Relaxed structures: Cmcm Y3Ge4(001) on P63/mmc ZrNi3(10-10)

2 cells of Y3Ge4(001) on 2 of ZrNi3(10-10), with [100] along [0001]; the film is strained by +4.9% and −1.3% in the plane and −0.9% along its normal. The learned potential PET-MAD placed the film on the substrate, for up to three pairs of terminations. DFT then relaxed up to 6 Å on each side of the interface, with the rest of the substrate held and the rest of the film rigid, and the same atoms of each slab alone.

The interface (16 Ge, 36 Ni, 12 Y and 12 Zr atoms), relaxed in r2SCAN+rVV10:
76
Lattice="4.2634 0 0 0 10.4966 0 0 0 40.32" pbc="T T F"
Ni 1.067 1.227 7.019
Ni 1.065 4.02 7.02
Ni 1.067 6.475 7.019
Ni 1.065 9.268 7.02
Ni 3.196 0 7.628
Ni 3.196 5.249 7.628
Zr 3.199 2.625 7.724
Zr 3.199 7.873 7.724
Zr 1.065 0 9.217
Zr 1.065 5.248 9.217
Ni 1.066 2.625 9.349
Ni 1.066 7.873 9.349
Ni 3.197 1.412 10.051
Ni 3.197 3.836 10.05
Ni 3.197 6.66 10.051
Ni 3.197 9.085 10.05
Ni 1.066 1.403 11.462
Ni 1.065 3.847 11.463
Ni 1.066 6.651 11.462
Ni 1.065 9.096 11.463
Ni 3.198 2.624 12.166
Ni 3.198 7.872 12.166
Zr 3.198 0 12.267
Zr 3.198 5.248 12.267
Zr 1.066 2.624 13.782
Zr 1.066 7.872 13.782
Ni 1.066 0 13.883
Ni 1.066 5.248 13.883
Ni 3.198 1.214 14.582
Ni 3.202 4.028 14.583
Ni 3.197 6.462 14.582
Ni 3.193 9.277 14.583
Ni 1.065 1.204 16.005
Ni 1.076 4.041 16.015
Ni 1.067 6.452 16.005
Ni 1.055 9.29 16.015
Ni 3.213 5.238 16.695
Ni 3.181 10.486 16.696
Zr 3.21 2.61 16.804
Zr 3.184 7.858 16.804
Ni 1.125 2.655 18.319
Ni 1.007 7.903 18.319
Zr 1.037 0.052 18.407
Zr 1.094 5.3 18.406
Ni 3.266 1.402 19.149
Ni 3.322 3.915 19.104
Ni 3.128 6.649 19.15
Ni 3.073 9.162 19.104
Y 1.785 2.918 20.983
Ge 4.009 5.245 21.02
Y 0.348 8.165 20.983
Ge 2.387 10.494 21.019
Y 0.091 0.618 23.101
Ge 4.061 3.526 23.058
Y 2.041 5.866 23.101
Ge 2.334 8.774 23.058
Ge 4.211 5.114 25.046
Ge 2.185 10.362 25.046
Y 2.075 2.909 25.231
Y 0.057 8.158 25.231
Ge 0.001 1.095 26.573
Ge 2.133 6.344 26.573
Y 4.262 4.591 27.939
Y 2.131 9.839 27.939
Ge 2.131 2.377 28.117
Ge 4.262 7.625 28.117
Y 4.263 1.638 30.036
Y 2.131 6.887 30.036
Ge 2.13 4.031 30.141
Ge 4.262 9.28 30.141
Ge 2.13 2.364 32.06
Ge 4.262 7.612 32.06
Y 4.259 4.623 32.255
Y 2.127 9.872 32.255
Ge 4.26 1.712 33.329
Ge 2.128 6.961 33.329

The strained slab of Cmcm Y3Ge4(001) alone (16 Ge and 12 Y atoms), relaxed in r2SCAN+rVV10:
28
Lattice="4.2634 0 0 0 10.4966 0 0 0 25.6" pbc="T T F"
Ge 0 5.051 6.641
Ge 2.131 10.299 6.64
Y 2.133 2.983 6.69
Y 0.001 8.231 6.69
Y 0 0.596 8.709
Ge 0.001 3.502 8.653
Y 2.132 5.844 8.71
Ge 2.132 8.751 8.653
Ge 0.001 5.146 10.689
Ge 2.132 10.395 10.689
Y 2.132 2.941 10.847
Y 0.001 8.189 10.847
Ge 0.002 1.126 12.194
Ge 2.133 6.375 12.194
Y 0 4.622 13.561
Y 2.131 9.87 13.561
Ge 2.131 2.408 13.739
Ge 4.263 7.656 13.739
Y 0 1.669 15.658
Y 2.132 6.918 15.658
Ge 2.131 4.062 15.763
Ge 4.263 9.31 15.763
Ge 2.131 2.395 17.681
Ge 4.262 7.644 17.681
Y 4.26 4.654 17.877
Y 2.128 9.903 17.877
Ge 4.261 1.743 18.951
Ge 2.129 6.992 18.951

The interface (16 Ge, 36 Ni, 12 Y and 12 Zr atoms), relaxed in r2SCAN+rVV10:
76
Lattice="4.2634 0 0 0 10.4966 0 0 0 40.32" pbc="T T F"
Ni 1.067 1.227 7.118
Ni 1.065 4.02 7.119
Ni 1.067 6.475 7.118
Ni 1.065 9.268 7.119
Ni 3.196 0 7.727
Ni 3.196 5.249 7.727
Zr 3.199 2.625 7.823
Zr 3.199 7.873 7.823
Zr 1.065 0 9.316
Zr 1.065 5.248 9.316
Ni 1.066 2.625 9.448
Ni 1.066 7.873 9.448
Ni 3.197 3.836 10.15
Ni 3.197 9.085 10.15
Ni 3.197 1.412 10.15
Ni 3.197 6.66 10.15
Ni 1.066 1.403 11.562
Ni 1.065 3.847 11.563
Ni 1.066 6.651 11.562
Ni 1.065 9.096 11.563
Ni 3.198 2.624 12.265
Ni 3.198 7.872 12.265
Zr 3.198 0 12.366
Zr 3.198 5.248 12.366
Zr 1.066 2.624 13.881
Zr 1.066 7.872 13.881
Ni 1.066 0 13.983
Ni 1.066 5.248 13.983
Ni 3.195 1.22 14.686
Ni 3.195 4.032 14.684
Ni 3.2 6.468 14.686
Ni 3.201 9.28 14.684
Ni 1.059 1.205 16.116
Ni 1.057 4.04 16.108
Ni 1.073 6.453 16.116
Ni 1.075 9.288 16.108
Ni 3.204 0.004 16.798
Ni 3.192 5.253 16.798
Zr 3.18 2.635 16.906
Zr 3.215 7.884 16.907
Ni 1.044 2.578 18.456
Zr 1.058 5.183 18.497
Ni 1.088 7.827 18.457
Zr 1.074 10.431 18.497
Ni 3.226 1.342 19.179
Ni 3.169 6.591 19.18
Ni 3.212 3.839 19.294
Ni 3.184 9.088 19.296
Ge 3.806 0.089 21.078
Ge 2.595 5.336 21.078
Y 1.686 2.402 21.194
Y 0.448 7.649 21.194
Ge 4.071 3.983 22.816
Ge 2.328 9.233 22.813
Y 0.018 0.647 23.951
Y 2.118 5.895 23.951
Ge 2.108 2.835 24.166
Ge 0.027 8.083 24.165
Ge 2.135 1.265 26.123
Y 0.001 3.655 26.124
Ge 0.003 6.513 26.123
Y 2.133 8.903 26.124
Ge 2.132 2.916 28.099
Ge 0.001 8.164 28.099
Y 0.004 0.705 28.277
Y 2.136 5.953 28.277
Ge 0.005 4.212 29.683
Ge 2.137 9.46 29.683
Y 2.135 2.43 31.022
Y 0.003 7.678 31.022
Ge 0.001 0.219 31.182
Ge 2.133 5.468 31.182
Y 0.002 4.778 33.13
Y 2.133 10.026 33.13
Ge 4.262 1.705 33.218
Ge 2.13 6.954 33.218

The strained slab of Cmcm Y3Ge4(001) alone (16 Ge and 12 Y atoms), relaxed in r2SCAN+rVV10:
28
Lattice="4.2634 0 0 0 10.4966 0 0 0 25.6" pbc="T T F"
Ge 0.004 0.368 6.616
Ge 2.136 5.617 6.614
Y 2.137 2.5 7.097
Y 0.004 7.748 7.097
Ge 0.005 4.601 7.837
Ge 2.137 9.849 7.838
Y 0.005 0.678 9.718
Y 2.138 5.927 9.717
Ge 2.135 2.857 9.963
Ge 0.004 8.105 9.963
Ge 2.138 1.229 11.858
Y 0.004 3.619 11.86
Ge 0.006 6.477 11.858
Y 2.136 8.867 11.86
Ge 2.136 2.88 13.834
Ge 0.004 8.128 13.834
Y 0.007 0.669 14.012
Y 2.139 5.917 14.012
Ge 0.009 4.176 15.418
Ge 2.14 9.424 15.418
Y 2.138 2.394 16.757
Y 0.006 7.642 16.757
Ge 0.004 0.183 16.917
Ge 2.136 5.432 16.917
Y 0.005 4.742 18.865
Y 2.137 9.99 18.865
Ge 0.002 1.67 18.953
Ge 2.133 6.918 18.953

The interface (16 Ge, 36 Ni, 12 Y and 12 Zr atoms), relaxed in r2SCAN+rVV10:
76
Lattice="4.2634 0 0 0 10.4966 0 0 0 40.32" pbc="T T F"
Ni 1.067 1.227 7.36
Ni 1.065 4.02 7.361
Ni 1.067 6.475 7.36
Ni 1.065 9.268 7.361
Ni 3.196 0 7.969
Ni 3.196 5.249 7.969
Zr 3.199 2.625 8.065
Zr 3.199 7.873 8.065
Zr 1.065 0 9.558
Zr 1.065 5.248 9.558
Ni 1.066 2.625 9.69
Ni 1.066 7.873 9.69
Ni 3.197 1.412 10.392
Ni 3.197 3.836 10.391
Ni 3.197 6.66 10.392
Ni 3.197 9.085 10.391
Ni 1.066 1.403 11.803
Ni 1.065 3.847 11.804
Ni 1.066 6.651 11.803
Ni 1.065 9.096 11.804
Ni 3.198 2.624 12.506
Ni 3.198 7.872 12.506
Zr 3.198 0 12.608
Zr 3.198 5.248 12.608
Zr 1.066 2.624 14.123
Zr 1.066 7.872 14.123
Ni 1.066 0 14.225
Ni 1.066 5.248 14.225
Ni 3.198 1.222 14.93
Ni 3.198 4.028 14.933
Ni 3.198 6.469 14.928
Ni 3.198 9.277 14.933
Ni 1.073 1.221 16.345
Ni 1.06 6.469 16.342
Ni 1.058 4.027 16.36
Ni 1.075 9.277 16.36
Ni 3.216 -0.001 17.05
Ni 3.18 5.247 17.047
Zr 3.196 2.607 17.161
Zr 3.2 7.855 17.157
Zr 1.102 0.071 18.663
Ni 1.061 2.678 18.733
Zr 1.03 5.32 18.658
Ni 1.073 7.924 18.72
Ni 3.193 3.944 19.362
Ni 3.2 9.188 19.36
Ni 3.274 1.301 19.555
Ni 3.123 6.552 19.56
Ge 1.979 2.638 20.899
Ge 0.179 7.887 20.888
Y 4.24 4.543 21.842
Y 2.181 9.79 21.845
Ge 4.222 1.452 21.874
Ge 2.197 6.705 21.883
Y 2.125 2.293 23.927
Ge 2.14 5.165 23.933
Y 0.033 7.542 23.924
Ge 0.02 10.415 23.932
Ge 0.012 1.558 25.875
Ge 2.143 6.807 25.875
Y 0.015 4.596 26.054
Y 2.147 9.844 26.054
Ge 2.146 2.834 27.417
Ge 0.015 8.082 27.417
Y 0.013 1.056 28.78
Y 2.145 6.304 28.78
Ge 0.01 4.094 28.935
Ge 2.142 9.343 28.935
Y 2.146 3.391 30.924
Y 0.014 8.639 30.924
Ge 2.145 0.489 30.959
Ge 0.014 5.738 30.959
Y 0.014 1.005 32.935
Y 2.145 6.254 32.935
Ge 0.016 4.15 32.966
Ge 2.147 9.398 32.966

The strained slab of Cmcm Y3Ge4(001) alone (16 Ge and 12 Y atoms), relaxed in r2SCAN+rVV10:
28
Lattice="4.2634 0 0 0 10.4966 0 0 0 25.6" pbc="T T F"
Ge 2.146 2.237 6.655
Ge 0.015 7.489 6.657
Y 0.016 4.566 7.726
Y 2.147 9.814 7.727
Ge 0.014 1.574 7.941
Ge 2.147 6.82 7.938
Ge 2.147 5.202 9.819
Ge 0.015 10.45 9.819
Y 2.146 2.319 9.976
Y 0.015 7.567 9.976
Ge 0.014 1.587 11.863
Ge 2.145 6.835 11.863
Y 0.017 4.624 12.041
Y 2.149 9.872 12.041
Ge 2.148 2.862 13.404
Ge 0.017 8.111 13.404
Y 0.015 1.084 14.768
Y 2.147 6.332 14.768
Ge 0.012 4.123 14.922
Ge 2.144 9.371 14.922
Ge 2.147 0.518 16.946
Y 2.148 3.419 16.911
Ge 0.016 5.766 16.946
Y 0.016 8.667 16.911
Y 0.016 1.034 18.922
Y 2.147 6.282 18.922
Ge 0.018 4.178 18.953
Ge 2.15 9.427 18.953
